Relaxed crystal structures

KYW2O8 (C2/c), relaxed in r2SCAN:
{"group": "C2/c", "cell": {"a": 10.664, "b": 10.366, "c": 7.553, "beta": 130.83}, "sites": [["K", "4e", 0, 0.2008, 0.25], ["Y", "4e", 0, 0.7723, 0.25], ["W", "8f", 0.1965, 0.5007, 0.7361], ["O", "8f", 0.0235, 0.3919, 0.9706], ["O", "8f", 0.1262, 0.0812, 0.6882], ["O", "8f", 0.1912, 0.4244, 0.4435], ["O", "8f", 0.2253, 0.1573, 0.1259]]}

WBO4 (I41/amd), relaxed in r2SCANh:
{"group": "I4_1/amd", "origin": 2, "cell": {"a": 6.26, "c": 5.373}, "sites": [["W", "4a", 0, 0.75, 0.125], ["B", "4b", 0, 0.25, 0.375], ["O", "16h", 0, 0.0767, 0.1933]]}

ScW(BO3)2 (R-3), relaxed in r2SCAN:
{"group": "R-3", "cell": {"a": 4.776, "c": 15.26}, "sites": [["W", "3a", 0, 0, 0], ["Sc", "3b", 0, 0, 0.5], ["B", "6c", 0, 0, 0.2504], ["O", "18f", 0.2883, -0.0003, 0.2499]]}
